Relaxed structures: Ia-3 In2O3(100) on Fd-3m Gd2Ti2O7(100)

1 cell of In2O3(100) on 2 of Gd2Ti2O7(100), with [010] along [001]; the film is strained by −0.2% and −0.2% in the plane and +0.2% along its normal. The learned potential PET-MAD placed the film on the substrate, for up to three pairs of terminations. DFT then relaxed up to 6 Å on each side of the interface, with the rest of the substrate held and the rest of the film rigid, and the same atoms of each slab alone.

The interface (32 Gd, 64 In, 208 O and 32 Ti atoms), relaxed in r2SCAN+rVV10:
336
Lattice="7.1646 7.1646 0 -7.1646 7.1646 0 0 0 57.6" pbc="T T F"
O -1.652 2.291 7.186
O -1.652 9.455 7.186
Ti -1.786 3.554 8.441
Gd -1.412 7.601 8.439
Gd 5.752 7.601 8.439
Ti -1.786 10.718 8.441
O -0.809 5.143 8.923
O -0.809 12.307 8.923
O -3.425 3.996 9.041
O 3.74 3.996 9.041
O -3.28 7.293 9.34
O 3.885 7.293 9.34
O 1.277 2.473 9.466
O 1.277 9.637 9.466
O -1.568 2.273 9.714
O -1.568 9.438 9.714
O 0.007 0.127 10.071
O 0.008 7.291 10.071
Gd -3.907 9.218 10.304
Gd 3.258 9.218 10.304
Ti 0.162 1.99 10.746
Ti -0.111 5.514 10.696
Gd -3.611 5.621 10.701
Gd 3.554 5.621 10.701
Ti 0.162 9.154 10.746
Ti -0.111 12.679 10.696
O 0 3.735 11.598
O 0 10.9 11.598
O -1.573 5.749 11.73
O 5.591 5.749 11.73
O -5.646 5.792 11.668
O 1.519 5.792 11.668
O -3.599 3.656 11.856
O 3.566 3.656 11.856
O -5.59 8.737 11.925
O 1.574 8.737 11.925
O -1.327 1.506 12.08
O -1.327 8.671 12.08
O -3.592 7.155 12.474
O 3.573 7.155 12.474
Gd -1.804 3.546 13.127
Gd -1.804 10.711 13.127
Gd 1.836 3.604 13.19
Ti -5.33 7.201 13.191
Ti 1.835 7.201 13.191
Ti -1.779 7.288 13.169
Ti 5.386 7.288 13.169
Gd 1.836 10.768 13.19
O 0 0 13.955
O 0 7.165 13.955
O 0 3.582 14.423
O -5.043 5.704 14.423
O -2.122 5.704 14.423
O 2.122 5.704 14.423
O 5.043 5.704 14.423
O -5.043 8.625 14.423
O -2.122 8.625 14.423
O 2.122 8.625 14.423
O 5.043 8.625 14.423
O 0 10.747 14.423
O -3.582 3.582 14.891
O 3.582 3.582 14.891
Gd 0 1.791 15.69
Ti -3.582 5.373 15.69
Gd 0 5.373 15.69
Ti 3.582 5.373 15.69
Ti -3.582 8.956 15.69
Gd 0 8.956 15.69
Ti 3.582 8.956 15.69
Gd 0 12.538 15.69
O -3.582 7.165 16.488
O 3.582 7.165 16.488
O 0 0 16.956
O -2.122 2.122 16.956
O 2.122 2.122 16.956
O -5.043 5.043 16.956
O -2.122 5.043 16.956
O 2.122 5.043 16.956
O 5.043 5.043 16.956
O 0 7.165 16.956
O -2.122 9.286 16.956
O 2.122 9.286 16.956
O 0 3.582 17.424
O 0 10.747 17.424
Ti -1.791 3.582 18.223
Ti 1.791 3.582 18.223
Gd -5.373 7.165 18.223
Gd -1.791 7.165 18.223
Gd 1.791 7.165 18.223
Gd 5.373 7.165 18.223
Ti -1.791 10.747 18.223
Ti 1.791 10.747 18.223
O -3.582 3.582 19.022
O 3.582 3.582 19.022
O -1.461 2.122 19.489
O 1.46 2.122 19.489
O -1.46 5.043 19.489
O 1.46 5.043 19.489
O -3.582 7.165 19.489
O 3.582 7.165 19.489
O -1.46 9.286 19.489
O 1.46 9.286 19.489
O -1.461 12.207 19.489
O 1.46 12.207 19.489
O 0 0 19.957
O 0 7.165 19.957
Ti 0 1.791 20.756
Gd -3.582 5.373 20.756
Ti 0 5.373 20.756
Gd 3.582 5.373 20.756
Gd -3.582 8.956 20.756
Ti 0 8.956 20.756
Gd 3.582 8.956 20.756
Ti 0 12.538 20.756
O 0 3.582 21.555
O 0 10.747 21.555
O -1.46 1.461 22.022
O 1.46 1.461 22.022
O -3.582 3.582 22.022
O 3.582 3.582 22.022
O -5.704 5.704 22.022
O -1.46 5.704 22.022
O 1.461 5.704 22.022
O 5.704 5.704 22.022
O -1.46 8.625 22.022
O 1.46 8.625 22.022
O -3.582 7.165 22.49
O 3.582 7.165 22.49
Ti -1.831 7.126 23.246
Gd -1.718 3.605 23.282
Ti -5.402 7.063 23.258
Ti 1.751 7.099 23.277
Ti 5.358 7.103 23.263
Gd -1.772 10.689 23.274
Gd 1.8 10.799 23.338
Gd 1.79 3.685 23.396
O -0.018 7.213 23.851
O -0.002 14.18 24.165
O -4.745 5.746 24.261
O 2.183 5.728 24.51
O 4.952 5.662 24.524
O -1.95 5.658 24.601
O -5.164 8.639 24.626
O -0.034 10.718 24.571
O -3.483 3.505 24.745
O 0.01 3.492 24.738
O -2.14 8.585 24.658
O 1.986 8.681 24.661
O 5.191 8.531 24.795
O -3.577 10.695 25.052
Ti -3.453 5.215 25.714
Gd -0.113 8.619 25.656
Ti -3.752 8.85 25.742
Ti 3.536 8.866 25.664
Gd 0.08 1.545 25.843
Ti 3.553 5.326 25.896
Gd -0.392 12.475 25.908
Gd -0.366 5.091 26.343
O -3.62 7.117 26.391
O 1.856 12.127 26.443
O 3.358 7.181 26.501
O 0.277 7.01 27.041
O 2.075 4.812 27.073
O -2.419 4.906 27.129
O 4.936 5.238 27.203
O 3.233 9.789 27.166
O -0.261 10.368 27.225
O -4.651 9.251 27.364
Ti 1.56 10.646 27.505
O 0.104 14.202 27.507
O -0.036 3.126 27.686
Gd -4.822 6.677 28.267
Ti 1.707 3.478 28.413
Gd 2.059 6.823 28.36
O 1.38 8.965 28.661
O 1.645 11.723 28.874
In 5.892 6.167 28.99
In -0.833 2.441 29.556
O 1.594 5.006 29.564
In -0.512 9.663 29.575
O 4.412 8.841 29.743
In 2.779 9.99 29.862
O 1.357 2.527 30
O 4.17 6.125 30.185
O -4.235 7.351 30.22
O -0.538 11.812 30.227
O -0.629 7.598 30.257
O -0.499 0.531 30.474
O -2.399 9.789 30.498
O -0.887 4.054 30.814
O -4.035 4.591 30.762
O 1.098 9.718 31.133
In -2.497 7.846 31.384
In 1.082 4.269 31.527
In -5.75 8.115 31.507
In -2.296 11.619 31.54
In 4.696 7.715 31.579
In 1.144 11.694 31.748
In 0.723 7.776 31.834
In -2.533 4.171 32.046
O 2.997 4.226 32.543
O 2.712 7.915 32.546
O -2.368 6.093 32.677
O -6.172 6.395 32.669
O -2.193 2.264 32.941
O 0.762 2.576 32.904
O 0.806 5.918 32.94
O -4.079 8.209 32.946
O 4.886 6.205 33.036
O -0.9 8.265 33.043
O -0.622 11.228 32.982
O 2.79 11.326 33.337
In 2.86 6.079 33.803
In -4.287 6.242 33.865
In 2.626 2.749 34.13
In -0.944 6.394 34.21
In 3.089 9.432 34.182
In -0.505 13.037 34.186
In -0.698 2.495 34.494
In -0.733 9.736 34.505
O -0.564 4.58 35.28
O 6.274 7.642 35.28
O -2.778 9.526 35.279
O 1.322 9.86 35.278
O 2.753 4.643 35.368
O -5.779 6.013 35.369
O -2.842 6.206 35.37
O 2.958 7.579 35.366
O 1.13 2.368 35.736
O -2.585 2.688 35.734
O -0.566 7.839 35.735
O -0.889 11.546 35.734
In 1.063 4.32 36.708
In -2.277 4.558 36.711
In -6.345 7.662 36.71
In -2.519 7.902 36.708
In 4.645 7.902 36.708
In 1.306 8.142 36.706
In -2.761 11.245 36.707
In 1.063 11.484 36.708
O -4.15 4.256 37.682
O 4.712 5.951 37.682
O 0.999 6.27 37.682
O -4.472 7.964 37.682
O -0.831 1.06 38.049
O -0.625 3.995 38.049
O -2.196 9.596 38.047
O 0.741 9.79 38.048
O 2.692 4.059 38.136
O -2.26 6.277 38.139
O 3.018 8.161 38.137
O 0.804 13.108 38.138
In -4.311 6.111 38.91
In 2.855 6.111 38.912
In -4.072 9.451 39.25
In -0.489 5.869 39.252
In 6.197 6.352 39.253
In 2.615 9.934 39.251
In -0.728 2.528 39.592
In -0.729 9.694 39.592
O 1.322 2.695 40.364
O -0.89 7.642 40.366
O 4.386 9.526 40.365
O -0.564 11.744 40.367
O -4.411 4.643 40.454
O 1.386 6.013 40.456
O 4.323 6.206 40.457
O -4.207 7.579 40.453
O -0.566 0.674 40.822
O -0.889 4.382 40.821
O 1.13 9.533 40.822
O -2.585 9.852 40.82
In -2.761 4.081 41.794
In 1.063 4.319 41.794
In 0.82 7.662 41.796
In -2.519 7.902 41.794
In 4.646 7.902 41.795
In -5.858 8.142 41.793
In 1.063 11.484 41.795
In -2.277 11.723 41.797
O 3.015 4.256 42.769
O -2.453 5.951 42.768
O -6.166 6.27 42.769
O 2.693 7.964 42.768
O -2.196 2.431 43.133
O 0.741 2.625 43.134
O -0.831 8.225 43.136
O -0.625 11.16 43.135
O 0.804 5.943 43.224
O 4.905 6.277 43.225
O -4.147 8.161 43.223
O 2.692 11.224 43.223
In -4.295 6.138 44
In 2.859 6.087 43.99
In -0.964 6.35 44.325
In 3.108 9.428 44.306
In -0.48 13.089 44.306
In 2.588 2.76 44.356
In -0.739 2.412 44.662
In -0.749 9.723 44.655
O -0.616 4.505 45.316
O -2.766 9.591 45.444
O -5.761 6.127 45.529
O 3.008 7.564 45.467
O 6.186 7.59 45.472
O 1.307 9.887 45.535
O 2.702 4.61 45.589
O -2.811 6.265 45.644
O 4.547 9.779 45.835
O 1.119 2.319 45.927
O -0.567 7.906 45.886
O -0.838 11.604 45.904
In -2.301 4.432 46.73
In 1.387 8.07 46.702
In 0.904 4.251 46.85
In -2.707 11.448 46.816
In 1.136 11.596 46.781
In -2.44 8 46.898
In -6.578 7.638 47.01
In 4.583 7.986 47.126
O 0.877 6.258 47.579
O -4.119 4.256 47.705
O -4.539 7.955 47.848
O 4.3 5.979 47.965
O -2.273 9.782 48.148
O -0.865 1.306 48.154
O -0.845 4.192 48.158
O 2.761 8.329 48.237
O 0.862 13.005 48.348
O 2.112 4.144 48.684
In -4.295 6.016 48.72
O -2.34 6.728 48.809
In -4.134 9.613 48.939
In 2.548 6.351 49.038
In -0.462 5.88 49.252
O 1.062 6.349 50.459

The strained slab of Ia-3 In2O3(100) alone (64 In and 96 O atoms), relaxed in r2SCAN+rVV10:
160
Lattice="7.1646 7.1646 0 -7.1646 7.1646 0 0 0 35.84" pbc="T T F"
O 1.06 9.411 6.72
In 2.582 9.891 7.925
In -0.427 9.464 8.138
In -0.909 13.353 8.21
In -0.739 2.594 8.437
O 4.46 9.057 8.383
O 0.023 11.665 8.47
O 1.27 2.788 8.827
O -0.644 7.486 8.936
O -4.195 4.415 9.001
O 4.417 6.009 9.038
O -4.178 7.308 9.034
O -2.177 9.828 9.21
O -0.498 0.667 9.326
O -0.921 4.334 9.478
O 1.225 9.546 9.596
In -2.472 7.809 10.029
In -5.619 8.162 10.155
In 4.578 7.797 10.279
In 1.224 11.565 10.304
In -2.743 4.202 10.432
In 0.983 4.199 10.382
In -2.332 11.516 10.366
In 0.73 7.726 10.467
O 2.957 4.202 11.268
O -2.423 6.015 11.339
O -6.162 6.322 11.251
O 2.689 7.888 11.276
O -2.235 2.361 11.54
O 0.812 5.908 11.639
O -0.573 11.191 11.579
O 0.721 2.52 11.651
O 4.885 6.21 11.743
O -4.061 8.213 11.724
O -0.883 8.235 11.707
O 2.736 11.294 11.853
In 2.864 6.077 12.511
In -4.302 6.225 12.501
In 3.084 9.451 12.836
In -0.461 13.042 12.809
In 2.6 2.716 12.862
In -0.989 6.371 12.858
In -0.748 2.499 13.163
In -0.738 9.716 13.173
O -0.568 4.578 13.949
O 6.27 7.641 13.949
O -2.783 9.525 13.948
O 1.318 9.858 13.947
O 2.749 4.641 14.037
O -5.783 6.012 14.038
O -2.847 6.205 14.039
O 2.953 7.577 14.035
O 1.126 2.367 14.405
O -2.589 2.687 14.403
O -0.571 7.838 14.404
O -0.894 11.545 14.403
In 1.059 4.319 15.377
In -2.281 4.557 15.38
In -6.349 7.661 15.379
In -2.523 7.901 15.377
In 4.641 7.901 15.377
In 1.302 8.14 15.375
In -2.766 11.244 15.376
In 1.058 11.482 15.377
O -4.154 4.255 16.351
O 4.707 5.95 16.351
O 0.994 6.269 16.352
O -4.476 7.963 16.351
O -0.835 1.059 16.718
O -0.63 3.994 16.718
O -2.2 9.595 16.716
O 0.737 9.788 16.717
O 2.687 4.058 16.805
O -2.264 6.276 16.808
O 3.013 8.16 16.806
O 0.8 13.107 16.807
In -4.315 6.11 17.579
In 2.85 6.109 17.581
In -0.493 5.868 17.921
In 6.193 6.351 17.922
In -4.076 9.45 17.919
In 2.611 9.933 17.92
In -0.733 2.527 18.261
In -0.733 9.693 18.261
O 1.318 2.694 19.034
O -0.895 7.641 19.035
O 4.382 9.525 19.035
O -0.568 11.743 19.036
O -4.416 4.641 19.123
O 1.381 6.012 19.125
O 4.318 6.205 19.126
O -4.211 7.578 19.122
O -0.571 0.673 19.491
O -0.894 4.381 19.49
O 1.126 9.532 19.491
O -2.589 9.851 19.489
In -2.766 4.079 20.463
In 1.058 4.318 20.464
In 0.815 7.661 20.465
In -2.524 7.901 20.463
In 4.641 7.9 20.464
In -5.863 8.14 20.462
In 1.059 11.483 20.464
In -2.281 11.722 20.466
O 3.01 4.255 21.438
O -2.458 5.95 21.437
O -6.17 6.269 21.438
O 2.688 7.963 21.438
O -2.2 2.43 21.802
O 0.737 2.624 21.803
O -0.835 8.223 21.805
O -0.63 11.159 21.805
O 0.8 5.942 21.893
O 4.9 6.276 21.895
O -4.151 8.16 21.892
O 2.687 11.223 21.892
In -4.299 6.137 22.669
In 2.855 6.086 22.659
In 2.584 2.759 23.025
In -0.969 6.349 22.994
In 3.104 9.426 22.975
In -0.484 13.088 22.976
In -0.743 2.411 23.331
In -0.754 9.722 23.324
O -0.621 4.504 23.985
O 3.004 7.563 24.136
O 6.181 7.589 24.141
O -2.77 9.59 24.113
O -5.766 6.126 24.198
O 1.302 9.886 24.204
O 2.697 4.609 24.258
O -2.815 6.264 24.313
O 4.542 9.777 24.504
O 1.114 2.317 24.596
O -0.571 7.905 24.555
O -0.842 11.602 24.573
In -2.305 4.43 25.399
In 1.383 8.069 25.372
In 1.131 11.595 25.45
In 0.899 4.25 25.519
In -2.711 11.447 25.485
In -2.444 7.999 25.567
In -6.582 7.637 25.679
In 4.579 7.984 25.795
O 0.872 6.257 26.248
O -4.124 4.255 26.374
O -4.543 7.953 26.517
O 4.296 5.978 26.634
O -0.869 1.305 26.823
O -0.849 4.191 26.827
O -2.278 9.781 26.818
O 2.756 8.328 26.906
O 0.857 13.004 27.017
O 2.108 4.143 27.353
In -4.3 6.015 27.389
O -2.345 6.727 27.478
In -4.139 9.612 27.608
In 2.544 6.35 27.707
In -0.466 5.878 27.921
O 1.057 6.348 29.128

The interface (32 Gd, 64 In, 208 O and 32 Ti atoms), relaxed in r2SCAN+rVV10:
336
Lattice="7.1646 7.1646 0 -7.1646 7.1646 0 0 0 60.48" pbc="T T F"
O -1.652 2.291 7.559
O -1.652 9.455 7.559
Ti -1.786 3.554 8.813
Gd -1.412 7.601 8.811
Gd 5.752 7.601 8.811
Ti -1.786 10.718 8.813
O -0.809 5.143 9.296
O -0.809 12.307 9.296
O -3.425 3.996 9.413
O 3.74 3.996 9.413
O -3.28 7.293 9.713
O 3.885 7.293 9.713
O 1.277 2.473 9.838
O 1.277 9.637 9.838
O -1.568 2.273 10.087
O -1.568 9.438 10.087
O 0.007 0.127 10.443
O 0.008 7.291 10.443
Gd -3.907 9.218 10.676
Gd 3.258 9.218 10.676
Ti 0.162 1.99 11.118
Ti -0.111 5.514 11.068
Gd -3.611 5.621 11.073
Gd 3.554 5.621 11.073
Ti 0.162 9.154 11.118
Ti -0.111 12.679 11.068
O 0 3.735 11.97
O -5.646 5.792 12.04
O 1.519 5.792 12.04
O 0 10.9 11.97
O -1.573 5.749 12.103
O 5.591 5.749 12.103
O -3.599 3.656 12.228
O 3.566 3.656 12.228
O -5.59 8.737 12.298
O 1.574 8.737 12.298
O -1.327 1.506 12.452
O -1.327 8.671 12.452
O -3.592 7.155 12.846
O 3.573 7.155 12.846
Gd -1.804 3.546 13.499
Ti -1.779 7.288 13.541
Ti 5.386 7.288 13.541
Gd -1.804 10.711 13.499
Gd 1.836 3.604 13.562
Ti -5.33 7.201 13.563
Ti 1.835 7.201 13.563
Gd 1.836 10.768 13.562
O 0 0 14.328
O 0 7.165 14.328
O 0 3.582 14.795
O -5.043 5.704 14.795
O -2.122 5.704 14.795
O 2.122 5.704 14.795
O 5.043 5.704 14.795
O -5.043 8.625 14.795
O -2.122 8.625 14.795
O 2.122 8.625 14.795
O 5.043 8.625 14.795
O 0 10.747 14.795
O -3.582 3.582 15.263
O 3.582 3.582 15.263
Gd 0 1.791 16.062
Ti -3.582 5.373 16.062
Gd 0 5.373 16.062
Ti 3.582 5.373 16.062
Ti -3.582 8.956 16.062
Gd 0 8.956 16.062
Ti 3.582 8.956 16.062
Gd 0 12.538 16.062
O -3.582 7.165 16.861
O 3.582 7.165 16.861
O 0 0 17.328
O -2.122 2.122 17.328
O 2.122 2.122 17.328
O -5.043 5.043 17.328
O -2.122 5.043 17.328
O 2.122 5.043 17.328
O 5.043 5.043 17.328
O 0 7.165 17.328
O -2.122 9.286 17.328
O 2.122 9.286 17.328
O 0 3.582 17.796
O 0 10.747 17.796
Ti -1.791 3.582 18.595
Ti 1.791 3.582 18.595
Gd -5.373 7.165 18.595
Gd -1.791 7.165 18.595
Gd 1.791 7.165 18.595
Gd 5.373 7.165 18.595
Ti -1.791 10.747 18.595
Ti 1.791 10.747 18.595
O -3.582 3.582 19.394
O 3.582 3.582 19.394
O -1.461 2.122 19.861
O 1.46 2.122 19.861
O -1.46 5.043 19.861
O 1.46 5.043 19.861
O -3.582 7.165 19.861
O 3.582 7.165 19.861
O -1.46 9.286 19.861
O 1.46 9.286 19.861
O -1.461 12.207 19.861
O 1.46 12.207 19.861
O 0 0 20.329
O 0 7.165 20.329
Ti 0 1.791 21.128
Gd -3.582 5.373 21.128
Ti 0 5.373 21.128
Gd 3.582 5.373 21.128
Gd -3.582 8.956 21.128
Ti 0 8.956 21.128
Gd 3.582 8.956 21.128
Ti 0 12.538 21.128
O 0 3.582 21.927
O 0 10.747 21.927
O -1.46 1.461 22.394
O 1.46 1.461 22.394
O -3.582 3.582 22.394
O 3.582 3.582 22.394
O -5.704 5.704 22.394
O -1.46 5.704 22.394
O 1.461 5.704 22.394
O 5.704 5.704 22.394
O -1.46 8.625 22.394
O 1.46 8.625 22.394
O -3.582 7.165 22.862
O 3.582 7.165 22.862
Ti -1.759 7.131 23.608
Ti 5.386 7.151 23.607
Gd -1.771 3.627 23.663
Gd 1.772 3.657 23.686
Ti -5.374 7.045 23.656
Ti 1.782 7.036 23.702
Gd -1.76 10.791 23.669
Gd 1.77 10.807 23.668
O -0.009 7.21 24.367
O 7.144 7.159 24.361
O -5.022 5.713 24.858
O -2.03 5.696 24.905
O 5.091 5.693 24.907
O -0.007 3.598 24.956
O 2.069 5.712 24.985
O -5.146 8.663 24.958
O -2.026 8.688 25.018
O 2.017 8.658 25.015
O 5.087 8.651 25.027
O 0.01 10.766 24.979
O 3.569 3.578 25.303
O 3.587 10.719 25.261
Ti -3.644 8.899 25.935
Gd -0.049 1.617 26.022
Ti 3.482 8.95 26.033
Gd -0.017 8.834 26.124
Ti -3.39 5.284 26.238
Ti 3.856 5.309 26.264
Gd -0.149 5.274 26.461
Gd -0.029 12.454 26.46
O -3.504 7.18 26.732
O 3.649 7.178 26.763
O -2.126 4.818 27.364
O -4.971 5.033 27.37
O -2.05 12.025 27.358
O -6.751 7.24 27.466
O 0.386 7.187 27.483
O 0.308 3.246 27.643
O -4.211 9.4 27.65
O 2.784 9.432 27.729
O 0.245 10.48 27.827
O 2.314 5.009 28.115
Ti 1.816 3.298 28.545
Gd -4.916 7.158 28.501
Gd 2.238 7.272 28.521
Ti 1.779 10.829 28.636
O -5.345 5.389 29.762
O 1.735 1.982 29.966
O 1.871 10.007 30.357
O 1.841 6.944 30.645
In 2.057 11.925 31.644
In 1.389 5.461 31.89
In -5.505 8.734 31.967
In 1.689 8.658 31.971
O 2.06 3.684 32.609
O -5.795 6.588 32.607
O -3.378 5.029 32.765
O -0.428 5.181 32.799
O -0.354 8.637 32.762
O 3.712 8.725 32.791
O -0.018 1.726 33.204
O -3.802 8.542 33.187
O 1.577 10.557 33.18
O 1.729 6.878 33.414
In -3.927 6.619 34.032
In 3.602 10.478 34.013
In 0.057 3.606 34.106
In -0.308 6.937 34.061
In -0.19 10.154 34.198
In -3.793 10.349 34.209
In 0.001 14.205 34.17
In 3.565 7.261 34.262
O 3.455 5.246 35.047
O -0.092 12.146 35.028
O -1.734 3.248 35.133
O -2.146 7.003 35.13
O 5.423 7.185 35.407
O -2.045 10.227 35.396
O 1.709 3.034 35.493
O -3.955 4.926 35.536
O -5.537 7.223 35.497
O 0.185 8.564 35.55
O 0.086 5.308 35.578
O 3.143 8.884 35.556
In -1.943 5.127 36.324
In -1.903 12.284 36.286
In 1.871 4.907 36.647
In 1.463 12.518 36.645
In -1.679 8.454 36.666
In 5.013 8.969 36.67
In -5.498 8.708 37.021
In 1.665 8.713 37.039
O -0.384 1.383 37.774
O 1.501 6.662 37.771
O -3.446 8.874 37.773
O 1.834 10.762 37.772
O -2.01 3.661 37.864
O 3.782 5.026 37.86
O -1.817 6.598 37.863
O -0.446 12.395 37.861
O 1.508 3.404 38.227
O -5.337 6.854 38.229
O 3.522 8.55 38.229
O -0.186 8.873 38.228
In -0.362 3.096 39.204
In 3.219 6.678 39.2
In -0.123 6.921 39.202
In -3.466 7.164 39.203
In -3.706 10.504 39.201
In 3.459 10.503 39.202
In 0.115 10.745 39.201
In -0.124 14.085 39.202
O -0.06 4.969 40.176
O -3.768 5.291 40.175
O 5.09 6.985 40.176
O -1.755 10.437 40.175
O 0.201 1.445 40.542
O 1.571 7.243 40.541
O -4.029 8.815 40.543
O 1.765 10.18 40.54
O -2.081 3.079 40.633
O 3.199 4.966 40.631
O -1.747 7.18 40.631
O 0.137 12.457 40.63
In -1.915 5.13 41.404
In -1.915 12.294 41.405
In 1.426 5.369 41.745
In 5.492 8.473 41.745
In -2.156 8.951 41.746
In 1.91 12.056 41.743
In -5.496 8.712 42.086
In 1.667 8.713 42.085
O 1.834 3.598 42.859
O -3.383 5.026 42.946
O -0.446 5.231 42.948
O 5.347 6.598 42.949
O -5.663 6.662 42.858
O -0.383 8.548 42.861
O 3.719 8.874 42.86
O -2.01 10.826 42.95
O -0.186 1.709 43.315
O 1.828 6.854 43.316
O -3.643 8.55 43.315
O 1.508 10.569 43.314
In 0.115 3.581 44.288
In -3.946 6.678 44.286
In -0.124 6.921 44.289
In 3.699 7.164 44.29
In -0.362 10.261 44.291
In -3.706 10.503 44.289
In 3.459 10.504 44.288
In -0.123 14.086 44.288
O -1.755 3.273 45.262
O 3.397 5.291 45.262
O -2.074 6.985 45.263
O -0.06 12.134 45.262
O 1.765 3.015 45.627
O -5.593 7.243 45.628
O 0.201 8.609 45.629
O 3.136 8.815 45.63
O -3.965 4.966 45.717
O 0.137 5.292 45.717
O 5.417 7.18 45.718
O -2.081 10.244 45.719
In -1.915 12.294 46.449
In -1.914 5.13 46.479
In 1.916 4.876 46.82
In -1.704 8.492 46.839
In 5.04 8.933 46.838
In 1.42 12.546 46.821
In -5.496 8.712 47.141
In 1.669 8.712 47.196
O -0.343 1.375 47.906
O 3.774 4.956 47.929
O -3.484 8.882 47.908
O -0.439 12.465 47.93
O -1.951 3.648 48.054
O -1.875 6.612 48.055
O 1.545 6.653 48.105
O 1.797 10.771 48.105
O 1.516 3.414 48.358
O -5.342 6.842 48.357
O 3.475 8.591 48.446
O -0.135 8.834 48.446
In 3.395 6.544 49.282
In -0.19 6.86 49.311
In 3.529 10.566 49.313
In -0.056 10.879 49.285
In -0.266 3.036 49.364
In -3.562 7.222 49.364
In 3.345 3.354 49.467
In -0.009 14.068 49.464
O 5.164 7.048 50.136
O -1.825 10.373 50.135
O -0.129 4.963 50.23
O -3.69 5.298 50.229
O 0.16 1.53 50.711
O 3.272 5.059 50.738
O -3.983 8.725 50.714
O 0.074 12.363 50.738
O -2.322 3.053 51.077
O -1.497 7.205 51.079
In -1.91 5.13 51.222
In -1.911 12.294 51.748
In 5.575 8.332 51.774
In -2.231 9.089 51.774
O 5.231 6.822 52.986
O -1.894 10.6 52.986

The strained slab of Ia-3 In2O3(100) alone (64 In and 96 O atoms), relaxed in r2SCAN+rVV10:
160
Lattice="7.1646 7.1646 0 -7.1646 7.1646 0 0 0 35.84" pbc="T T F"
O 1.713 7.009 6.688
O 1.647 10.42 6.688
In 1.362 5.502 7.901
In 1.679 8.714 7.885
In 1.995 11.927 7.901
In -5.487 8.714 8.393
O 2.094 3.625 8.59
O -5.902 6.639 8.59
O -0.285 8.639 8.925
O 3.642 8.79 8.926
O -3.41 5.115 8.954
O -0.398 5.149 8.952
O -0.064 1.717 9.453
O -3.745 8.546 9.453
O 1.772 6.747 9.561
O 1.585 10.682 9.561
In -0.223 6.935 10.199
In 3.58 10.494 10.2
In 0.036 3.643 10.299
In -3.844 6.621 10.3
In 3.536 7.303 10.378
In -0.179 10.126 10.378
In -3.772 10.437 10.352
In -0.036 14.156 10.352
O 3.469 5.249 11.217
O -0.112 12.179 11.217
O -1.749 3.266 11.306
O -2.059 6.998 11.306
O 1.724 3.037 11.625
O -5.532 7.227 11.625
O 5.388 7.199 11.563
O -2.031 10.23 11.562
O 0.204 8.543 11.732
O 3.154 8.886 11.733
O -3.918 4.963 11.766
O 0.11 5.301 11.765
In -1.904 5.132 12.518
In -1.904 12.296 12.462
In 1.891 4.912 12.82
In -1.658 8.459 12.838
In 5.015 8.969 12.838
In 1.465 12.516 12.821
In -5.487 8.714 13.181
In 1.678 8.715 13.212
O -0.373 1.386 13.948
O 1.512 6.664 13.945
O -3.436 8.877 13.947
O 1.845 10.765 13.947
O -2 3.664 14.038
O 3.792 5.029 14.034
O -1.807 6.601 14.037
O -0.436 12.398 14.035
O 1.518 3.406 14.402
O -5.326 6.856 14.403
O 3.532 8.553 14.403
O -0.175 8.876 14.402
In -0.352 3.099 15.378
In 3.229 6.68 15.374
In -0.113 6.924 15.376
In -3.455 7.167 15.377
In -3.696 10.506 15.375
In 3.469 10.505 15.376
In 0.126 10.748 15.375
In -0.113 14.088 15.376
O -0.05 4.972 16.35
O -3.758 5.293 16.349
O -1.745 10.439 16.349
O 5.101 6.988 16.35
O 0.211 1.447 16.716
O 1.581 7.245 16.715
O -4.018 8.817 16.717
O 1.775 10.182 16.715
O -2.071 3.082 16.807
O 3.21 4.969 16.805
O -1.737 7.182 16.805
O 0.147 12.459 16.804
In -1.904 5.133 17.578
In -1.904 12.296 17.579
In 1.437 5.371 17.919
In 5.502 8.475 17.919
In -2.146 8.954 17.92
In 1.92 12.058 17.917
In -5.486 8.715 18.26
In 1.677 8.715 18.259
O 1.845 3.6 19.033
O -5.653 6.664 19.032
O -0.373 8.55 19.035
O 3.729 8.877 19.034
O -3.372 5.029 19.12
O -0.436 5.233 19.122
O 5.358 6.601 19.123
O -2 10.828 19.124
O -0.175 1.711 19.489
O 1.838 6.856 19.49
O -3.632 8.553 19.489
O 1.518 10.571 19.488
In 0.126 3.583 20.462
In -3.935 6.68 20.46
In -0.113 6.923 20.463
In 3.709 7.167 20.464
In -0.352 10.263 20.465
In -3.695 10.505 20.463
In 3.469 10.506 20.462
In -0.113 14.088 20.462
O -1.745 3.275 21.436
O 3.407 5.293 21.436
O -2.064 6.988 21.437
O -0.05 12.136 21.437
O 1.775 3.017 21.801
O -5.583 7.245 21.802
O 0.211 8.612 21.803
O 3.146 8.817 21.804
O -3.955 4.969 21.891
O 0.147 5.295 21.891
O 5.428 7.182 21.892
O -2.071 10.246 21.893
In -1.904 12.297 22.623
In -1.904 5.132 22.653
In 1.927 4.878 22.994
In -1.694 8.494 23.013
In 5.051 8.935 23.012
In 1.43 12.548 22.995
In -5.486 8.714 23.315
In 1.679 8.715 23.37
O -0.333 1.377 24.081
O 3.784 4.959 24.103
O -3.474 8.885 24.082
O -0.428 12.468 24.104
O -1.94 3.65 24.228
O -1.865 6.614 24.23
O 1.556 6.656 24.279
O 1.807 10.773 24.279
O 1.527 3.417 24.532
O -5.332 6.844 24.531
O 3.485 8.593 24.62
O -0.125 8.837 24.62
In -0.255 3.038 25.538
In 3.406 6.547 25.456
In -0.179 6.862 25.485
In -3.552 7.225 25.538
In 3.539 10.569 25.487
In -0.046 10.882 25.459
In 3.356 3.357 25.641
In 0.001 14.071 25.638
O 5.175 7.05 26.311
O -1.814 10.375 26.309
O -0.119 4.965 26.404
O -3.68 5.3 26.403
O 0.17 1.533 26.885
O 3.282 5.062 26.912
O -3.973 8.728 26.888
O 0.084 12.365 26.912
O -2.311 3.055 27.251
O -1.487 7.207 27.253
In -1.899 5.133 27.396
In 5.585 8.335 27.948
In -2.221 9.091 27.948
In -1.901 12.297 27.922
O 5.241 6.824 29.16
O -1.884 10.602 29.16
